Relaxed structures from a DFT study of EtOH adsorbed on Si(111), with one CH3 on each top Si atom

They can include metastable forms and reference structures, such as a clean host or a free molecule. Learned potentials proposed many of the starting structures, and made any amorphous part.

A slab (C11H42OSi54), relaxed in r2SCAN+rVV10 with the first 27 atoms held:
108
Lattice="11.531 0 0 -5.7655 9.9862 0 0 0 32" pbc="T T F"
H 1.919 1.111 5
H 5.762 1.111 5
H 9.606 1.111 5
H -0.003 4.44 5
H 3.841 4.44 5
H 7.684 4.44 5
H -1.925 7.769 5
H 1.919 7.769 5
H 5.762 7.769 5
Si 1.922 1.11 6.495
Si 5.766 1.11 6.495
Si 9.609 1.11 6.495
Si 0 4.438 6.495
Si 3.844 4.438 6.495
Si 7.687 4.438 6.495
Si -1.922 7.767 6.495
Si 1.922 7.767 6.495
Si 5.766 7.767 6.495
Si 0 0 7.28
Si 3.844 0 7.28
Si 7.687 0 7.28
Si -1.922 3.329 7.28
Si 1.922 3.329 7.28
Si 5.766 3.329 7.28
Si -3.844 6.657 7.28
Si 0 6.657 7.28
Si 3.844 6.657 7.28
Si -0.001 0.001 9.629
Si 3.843 0.001 9.629
Si 7.687 0.001 9.629
Si -1.922 3.33 9.628
Si 1.922 3.329 9.629
Si 5.765 3.329 9.629
Si -3.845 6.659 9.628
Si 0 6.658 9.628
Si 3.844 6.658 9.628
Si 0 2.219 10.413
Si 3.843 2.22 10.415
Si 7.687 2.22 10.414
Si -1.923 5.55 10.411
Si 1.923 5.548 10.414
Si 5.766 5.549 10.413
Si -3.844 8.878 10.414
Si 0 8.877 10.413
Si 3.843 8.877 10.415
Si 0 2.221 12.763
Si 3.843 2.222 12.765
Si 7.688 2.221 12.764
Si 1.922 5.548 12.764
Si 5.762 5.548 12.762
Si -1.926 5.551 12.759
Si -3.846 8.88 12.764
Si 0 8.877 12.763
Si 3.843 8.877 12.765
Si -0.004 4.443 13.545
Si 1.922 1.112 13.558
Si 5.766 1.11 13.551
Si 9.61 1.11 13.554
Si 3.843 4.439 13.559
Si 7.686 4.44 13.553
Si -1.923 7.769 13.552
Si 1.921 7.766 13.556
Si 5.766 7.767 13.554
C 0.002 4.439 15.45
C 1.914 1.111 15.465
C 5.761 1.104 15.457
C 9.613 1.11 15.462
C 3.869 4.44 15.46
C 7.696 4.439 15.46
C -1.923 7.769 15.459
C 1.92 7.763 15.463
C 5.768 7.768 15.461
H 6.372 0.289 15.849
H 10.212 0.285 15.85
H 0.902 0.962 15.844
H 4.745 0.975 15.835
H 10.029 2.041 15.85
H 0.637 3.636 15.825
H 4.511 3.64 15.833
H 8.301 3.615 15.844
H -1.008 4.296 15.84
H 0.391 5.38 15.843
H 4.259 5.385 15.844
H 8.111 5.371 15.848
H -1.317 6.949 15.848
H 6.372 6.946 15.849
H -2.937 7.655 15.849
H -1.516 8.703 15.849
H 6.179 8.701 15.849
H 2.541 0.306 15.855
H 8.599 1.004 15.853
H 6.152 2.042 15.856
H 2.283 2.056 15.867
H 2.878 4.289 15.89
H 6.685 4.329 15.857
H 2.513 6.934 15.853
H 0.905 7.661 15.851
H 4.756 7.655 15.852
H 2.338 8.692 15.855
H 3.958 2.108 17.849
O 1.765 3.575 18.136
H 0.807 3.651 18.172
H 1.683 1.563 18.667
C 3.67 2.367 18.869
C 2.17 2.496 18.981
H 4.152 3.31 19.13
H 4.039 1.589 19.54
H 1.88 2.697 20.02

A slab (C11H42OSi54), relaxed in r2SCAN+rVV10 with the first 27 atoms held:
108
Lattice="11.531 0 0 -5.7655 9.9862 0 0 0 32" pbc="T T F"
H 1.919 1.111 5
H 5.762 1.111 5
H 9.606 1.111 5
H -0.003 4.44 5
H 3.841 4.44 5
H 7.684 4.44 5
H -1.925 7.769 5
H 1.919 7.769 5
H 5.762 7.769 5
Si 1.922 1.11 6.495
Si 5.766 1.11 6.495
Si 9.609 1.11 6.495
Si 0 4.438 6.495
Si 3.844 4.438 6.495
Si 7.687 4.438 6.495
Si -1.922 7.767 6.495
Si 1.922 7.767 6.495
Si 5.766 7.767 6.495
Si 0 0 7.28
Si 3.844 0 7.28
Si 7.687 0 7.28
Si -1.922 3.329 7.28
Si 1.922 3.329 7.28
Si 5.766 3.329 7.28
Si -3.844 6.657 7.28
Si 0 6.657 7.28
Si 3.844 6.657 7.28
Si 0 0 9.629
Si 3.844 0 9.629
Si 7.687 0 9.629
Si -1.922 3.329 9.629
Si 1.922 3.329 9.629
Si 5.765 3.329 9.628
Si -3.844 6.656 9.628
Si 0.001 6.657 9.629
Si 3.843 6.657 9.629
Si 0.001 2.219 10.414
Si 3.844 2.219 10.414
Si 7.687 2.219 10.414
Si -1.921 5.547 10.415
Si 1.922 5.547 10.416
Si 5.766 5.547 10.414
Si -3.843 8.875 10.412
Si 0 8.876 10.414
Si 3.844 8.876 10.414
Si 0.001 2.217 12.764
Si 3.845 2.22 12.764
Si 7.686 2.218 12.764
Si -1.92 5.545 12.765
Si 1.923 5.544 12.766
Si 5.764 5.545 12.764
Si -3.843 8.875 12.76
Si 0 8.875 12.765
Si 3.844 8.873 12.764
Si 9.609 1.107 13.549
Si 1.925 1.107 13.55
Si 5.765 1.108 13.556
Si 0.001 4.435 13.559
Si 3.845 4.436 13.56
Si 7.688 4.437 13.554
Si -1.922 7.765 13.552
Si 1.922 7.763 13.554
Si 5.767 7.765 13.553
C 1.923 1.091 15.453
C 5.769 1.112 15.463
C 9.612 1.114 15.456
C 0.003 4.442 15.465
C 3.854 4.434 15.462
C 7.692 4.441 15.461
C -1.921 7.769 15.46
C 1.924 7.765 15.462
C 5.767 7.764 15.461
H 2.554 0.284 15.831
H 10.224 0.3 15.849
H 0.912 0.93 15.832
H 6.188 2.042 15.849
H 10.017 2.054 15.835
H 0.392 5.389 15.844
H 8.103 5.376 15.847
H 4.753 7.651 15.849
H -1.509 8.703 15.847
H 6.365 0.285 15.853
H 4.755 1.014 15.855
H 8.601 0.998 15.852
H 2.286 2.032 15.869
H 0.629 3.643 15.868
H 4.487 3.635 15.85
H 8.299 3.621 15.851
H -1.008 4.313 15.855
H 2.855 4.279 15.87
H 6.681 4.329 15.855
H 4.236 5.38 15.85
H -1.318 6.947 15.85
H 2.522 6.939 15.851
H 6.369 6.942 15.85
H -2.934 7.659 15.851
H 0.909 7.66 15.851
H 2.339 8.697 15.851
H 6.176 8.697 15.852
H -0.182 1.665 17.87
O 2.013 3.216 18.155
H 2.226 1.233 18.387
H 1.489 3.942 18.509
C 0.195 1.753 18.89
C 1.683 2.037 18.886
H -0.02 0.822 19.419
H -0.355 2.554 19.39
H 2.064 2.107 19.913

A slab (C11H42OSi54), relaxed in r2SCAN+rVV10 with the first 27 atoms held:
108
Lattice="11.531 0 0 -5.7655 9.9862 0 0 0 32" pbc="T T F"
H 1.919 1.111 5
H 5.762 1.111 5
H 9.606 1.111 5
H -0.003 4.44 5
H 3.841 4.44 5
H 7.684 4.44 5
H -1.925 7.769 5
H 1.919 7.769 5
H 5.762 7.769 5
Si 1.922 1.11 6.495
Si 5.766 1.11 6.495
Si 9.609 1.11 6.495
Si 0 4.438 6.495
Si 3.844 4.438 6.495
Si 7.687 4.438 6.495
Si -1.922 7.767 6.495
Si 1.922 7.767 6.495
Si 5.766 7.767 6.495
Si 0 0 7.28
Si 3.844 0 7.28
Si 7.687 0 7.28
Si -1.922 3.329 7.28
Si 1.922 3.329 7.28
Si 5.766 3.329 7.28
Si -3.844 6.657 7.28
Si 0 6.657 7.28
Si 3.844 6.657 7.28
Si -0.001 0 9.629
Si 3.844 0 9.629
Si 7.687 0 9.629
Si -1.922 3.329 9.629
Si 1.922 3.329 9.629
Si 5.765 3.329 9.629
Si -3.845 6.658 9.628
Si 0.001 6.657 9.629
Si 3.844 6.657 9.629
Si 0 2.219 10.413
Si 3.844 2.219 10.415
Si 7.688 2.219 10.414
Si -1.922 5.548 10.412
Si 1.923 5.547 10.416
Si 5.766 5.548 10.414
Si -3.844 8.877 10.414
Si 0 8.876 10.414
Si 3.844 8.876 10.415
Si 0.001 2.219 12.763
Si 3.844 2.22 12.765
Si 7.689 2.219 12.764
Si -1.925 5.549 12.761
Si 1.923 5.546 12.766
Si 5.762 5.546 12.764
Si -3.845 8.877 12.763
Si 0.001 8.874 12.763
Si 3.843 8.874 12.765
Si -0.002 4.44 13.549
Si 1.923 1.109 13.554
Si 5.767 1.108 13.551
Si 9.611 1.108 13.553
Si 3.844 4.437 13.563
Si 7.687 4.438 13.554
Si -1.922 7.767 13.553
Si 1.922 7.764 13.557
Si 5.766 7.765 13.555
C 1.915 1.107 15.459
C 5.765 1.1 15.457
C 9.614 1.107 15.461
C 0.004 4.434 15.454
C 3.867 4.434 15.465
C 7.696 4.437 15.461
C -1.923 7.766 15.46
C 1.922 7.762 15.463
C 5.769 7.764 15.461
H 6.378 0.286 15.847
H 10.213 0.282 15.849
H 0.902 0.96 15.838
H 4.75 0.969 15.837
H 10.032 2.039 15.849
H 0.639 3.63 15.829
H 4.513 3.636 15.837
H 8.299 3.612 15.845
H -1.006 4.291 15.844
H 0.393 5.373 15.85
H 8.112 5.368 15.849
H -1.317 6.946 15.85
H 6.372 6.942 15.85
H -2.936 7.651 15.849
H 2.541 0.303 15.851
H 8.601 1.002 15.854
H 6.155 2.039 15.855
H 2.284 2.052 15.862
H 2.877 4.276 15.894
H 6.685 4.328 15.857
H 4.252 5.38 15.851
H 2.516 6.934 15.854
H 0.907 7.659 15.852
H 4.756 7.651 15.853
H -1.516 8.7 15.852
H 2.339 8.691 15.855
H 6.179 8.697 15.851
H 3.978 2.07 17.836
H 0.785 3.479 18.144
O 1.744 3.414 18.165
H 1.661 1.347 18.395
C 3.61 2.13 18.862
C 2.105 2.228 18.875
H 4.054 3.008 19.333
H 3.941 1.24 19.399
H 1.733 2.275 19.907

A slab (C11H42OSi54), relaxed in r2SCAN+rVV10 with the first 27 atoms held:
108
Lattice="11.531 0 0 -5.7655 9.9862 0 0 0 32" pbc="T T F"
H 1.919 1.111 5
H 5.762 1.111 5
H 9.606 1.111 5
H -0.003 4.44 5
H 3.841 4.44 5
H 7.684 4.44 5
H -1.925 7.769 5
H 1.919 7.769 5
H 5.762 7.769 5
Si 1.922 1.11 6.495
Si 5.766 1.11 6.495
Si 9.609 1.11 6.495
Si 0 4.438 6.495
Si 3.844 4.438 6.495
Si 7.687 4.438 6.495
Si -1.922 7.767 6.495
Si 1.922 7.767 6.495
Si 5.766 7.767 6.495
Si 0 0 7.28
Si 3.844 0 7.28
Si 7.687 0 7.28
Si -1.922 3.329 7.28
Si 1.922 3.329 7.28
Si 5.766 3.329 7.28
Si -3.844 6.657 7.28
Si 0 6.657 7.28
Si 3.844 6.657 7.28
Si -0.001 0 9.629
Si 3.843 0 9.629
Si 7.686 0 9.629
Si -1.922 3.329 9.628
Si 1.922 3.329 9.629
Si 5.765 3.329 9.629
Si -3.844 6.658 9.628
Si -0.001 6.658 9.629
Si 3.843 6.658 9.629
Si 0 2.219 10.414
Si 3.844 2.219 10.414
Si 7.688 2.219 10.413
Si -1.922 5.547 10.413
Si 1.921 5.548 10.414
Si 5.766 5.548 10.413
Si -3.844 8.877 10.415
Si -0.001 8.876 10.416
Si 3.843 8.877 10.415
Si 0 2.218 12.764
Si 3.843 2.218 12.764
Si 7.686 2.218 12.763
Si -1.922 5.548 12.762
Si 1.919 5.549 12.764
Si 5.766 5.547 12.762
Si -3.843 8.874 12.764
Si -0.003 8.876 12.766
Si 3.842 8.875 12.765
Si 3.843 4.439 13.548
Si 1.922 1.107 13.554
Si 5.766 1.109 13.557
Si 9.609 1.109 13.553
Si -0.001 4.437 13.554
Si 7.688 4.436 13.553
Si -1.922 7.764 13.559
Si 1.919 7.767 13.557
Si 5.765 7.766 13.553
C 1.927 1.115 15.459
C 5.778 1.109 15.461
C 9.616 1.111 15.46
C 0.002 4.441 15.461
C 3.854 4.437 15.454
C 7.691 4.435 15.46
C -1.931 7.752 15.461
C 1.92 7.77 15.464
C 5.766 7.764 15.461
H 6.411 0.306 15.844
H 10.222 0.29 15.848
H 10.028 2.045 15.847
H 2.288 2.073 15.837
H 6.163 2.056 15.846
H 4.481 3.627 15.83
H 8.294 3.611 15.847
H 0.408 5.377 15.848
H 4.248 5.377 15.846
H -1.322 6.934 15.849
H 6.364 6.938 15.849
H -2.947 7.618 15.839
H 6.184 8.695 15.849
H 2.579 0.336 15.858
H 0.921 0.957 15.852
H 4.778 0.954 15.869
H 8.605 1 15.855
H 0.609 3.622 15.851
H -1.01 4.327 15.853
H 2.848 4.3 15.854
H 6.679 4.323 15.852
H 8.104 5.367 15.851
H 2.511 6.94 15.856
H 0.905 7.677 15.857
H 4.752 7.66 15.851
H -1.545 8.681 15.88
H 2.345 8.698 15.851
H 3.792 2.496 17.809
O -1.7 9.812 18.157
H 5.669 0.993 18.475
H -2.601 9.702 18.476
C 3.899 2.167 18.843
C 4.676 0.869 18.913
H 2.899 2.048 19.268
H 4.408 2.954 19.405
H 4.811 0.555 19.956
